Relaxed structures: Ba2GaNbO6

In Ba2GaNbO6, every Nb atom was replaced by V, Sb or Ta. Each began in the structure of Ba2GaNbO6, and the atoms and the lattice relaxed within its symmetry.

Ba2GaNbO6 (Fm-3m), relaxed in SCAN (VASP):
{"group": "Fm-3m", "cell": {"a": 8.085}, "sites": [["Ba", "8c", 0.25, 0.25, 0.25], ["Ga", "4a", 0, 0, 0], ["Nb", "4b", 0, 0, 0.5], ["O", "24e", 0, 0, 0.2503]]}

Ba2GaNbO6 (Fm-3m), relaxed in vdW-DF-C09 (SIESTA):
{"group": "Fm-3m", "cell": {"a": 8.059}, "sites": [["Ba", "8c", 0.25, 0.25, 0.25], ["Ga", "4a", 0, 0, 0], ["Nb", "4b", 0, 0, 0.5], ["O", "24e", 0, 0, 0.252]]}

Ba2GaVO6 (Fm-3m), relaxed in HSE06 (VASP):
{"group": "Fm-3m", "cell": {"a": 7.868}, "sites": [["Ba", "8c", 0.25, 0.25, 0.25], ["Ga", "4a", 0, 0, 0], ["O", "24e", 0, 0, 0.2593], ["V", "4b", 0, 0, 0.5]]}

Ba2GaVO6 (Fm-3m), relaxed in PBEsol (VASP):
{"group": "Fm-3m", "cell": {"a": 7.854}, "sites": [["Ba", "8c", 0.25, 0.25, 0.25], ["Ga", "4a", 0, 0, 0], ["O", "24e", 0, 0, 0.258], ["V", "4b", 0, 0, 0.5]]}

Ba2GaVO6 (Fm-3m), relaxed in SCAN (VASP):
{"group": "Fm-3m", "cell": {"a": 7.891}, "sites": [["Ba", "8c", 0.25, 0.25, 0.25], ["Ga", "4a", 0, 0, 0], ["O", "24e", 0, 0, 0.258], ["V", "4b", 0, 0, 0.5]]}

Ba2GaVO6 (Fm-3m), relaxed in vdW-DF-C09 (SIESTA):
{"group": "Fm-3m", "cell": {"a": 7.888}, "sites": [["Ba", "8c", 0.25, 0.25, 0.25], ["Ga", "4a", 0, 0, 0], ["O", "24e", 0, 0, 0.2587], ["V", "4b", 0, 0, 0.5]]}

Ba2GaSbO6 (Fm-3m), relaxed in HSE06 (VASP):
{"group": "Fm-3m", "cell": {"a": 8.049}, "sites": [["Ba", "8c", 0.25, 0.25, 0.25], ["Ga", "4a", 0, 0, 0], ["O", "24e", 0, 0, 0.2518], ["Sb", "4b", 0, 0, 0.5]]}

Ba2GaSbO6 (Fm-3m), relaxed in PBEsol (VASP):
{"group": "Fm-3m", "cell": {"a": 8.041}, "sites": [["Ba", "8c", 0.25, 0.25, 0.25], ["Ga", "4a", 0, 0, 0], ["O", "24e", 0, 0, 0.2505], ["Sb", "4b", 0, 0, 0.5]]}

Ba2GaSbO6 (Fm-3m), relaxed in SCAN (VASP):
{"group": "Fm-3m", "cell": {"a": 8.052}, "sites": [["Ba", "8c", 0.25, 0.25, 0.25], ["Ga", "4a", 0, 0, 0], ["O", "24e", 0, 0, 0.2514], ["Sb", "4b", 0, 0, 0.5]]}

Ba2GaSbO6 (Fm-3m), relaxed in vdW-DF-C09 (SIESTA):
{"group": "Fm-3m", "cell": {"a": 8.113}, "sites": [["Ba", "8c", 0.25, 0.25, 0.25], ["Ga", "4a", 0, 0, 0], ["O", "24e", 0, 0, 0.2489], ["Sb", "4b", 0, 0, 0.5]]}

Ba2GaTaO6 (Fm-3m), relaxed in HSE06 (VASP):
{"group": "Fm-3m", "cell": {"a": 8.052}, "sites": [["Ba", "8c", 0.25, 0.25, 0.25], ["Ga", "4a", 0, 0, 0], ["O", "24e", 0, 0, 0.2523], ["Ta", "4b", 0, 0, 0.5]]}

Ba2GaTaO6 (Fm-3m), relaxed in SCAN (VASP):
{"group": "Fm-3m", "cell": {"a": 8.054}, "sites": [["Ba", "8c", 0.25, 0.25, 0.25], ["Ga", "4a", 0, 0, 0], ["O", "24e", 0, 0, 0.252], ["Ta", "4b", 0, 0, 0.5]]}

Ba2GaTaO6 (Fm-3m), relaxed in vdW-DF-C09 (SIESTA):
{"group": "Fm-3m", "cell": {"a": 8.06}, "sites": [["Ba", "8c", 0.25, 0.25, 0.25], ["Ga", "4a", 0, 0, 0], ["O", "24e", 0, 0, 0.2523], ["Ta", "4b", 0, 0, 0.5]]}

Ba2GaVO6 (Fm-3m), held on the lattice of Ba2GaNbO6, relaxed in HSE06 (VASP):
{"group": "Fm-3m", "cell": {"a": 8.043}, "sites": [["Ba", "8c", 0.25, 0.25, 0.25], ["Ga", "4a", 0, 0, 0], ["O", "24e", 0, 0, 0.2609], ["V", "4b", 0, 0, 0.5]]}

Ba2GaVO6 (Fm-3m), held on the lattice of Ba2GaNbO6, relaxed in PBEsol (VASP):
{"group": "Fm-3m", "cell": {"a": 8.026}, "sites": [["Ba", "8c", 0.25, 0.25, 0.25], ["Ga", "4a", 0, 0, 0], ["O", "24e", 0, 0, 0.2594], ["V", "4b", 0, 0, 0.5]]}

Ba2GaVO6 (Fm-3m), held on the lattice of Ba2GaNbO6, relaxed in r2SCAN (VASP):
{"group": "Fm-3m", "cell": {"a": 8.068}, "sites": [["Ba", "8c", 0.25, 0.25, 0.25], ["Ga", "4a", 0, 0, 0], ["O", "24e", 0, 0, 0.2595], ["V", "4b", 0, 0, 0.5]]}

Ba2GaVO6 (Fm-3m), held on the lattice of Ba2GaNbO6, relaxed in SCAN (VASP):
{"group": "Fm-3m", "cell": {"a": 8.085}, "sites": [["Ba", "8c", 0.25, 0.25, 0.25], ["Ga", "4a", 0, 0, 0], ["O", "24e", 0, 0, 0.2595], ["V", "4b", 0, 0, 0.5]]}

Ba2GaVO6 (Fm-3m), held on the lattice of Ba2GaNbO6, relaxed in vdW-DF-C09 (SIESTA):
{"group": "Fm-3m", "cell": {"a": 8.059}, "sites": [["Ba", "8c", 0.25, 0.25, 0.25], ["Ga", "4a", 0, 0, 0], ["O", "24e", 0, 0, 0.2601], ["V", "4b", 0, 0, 0.5]]}
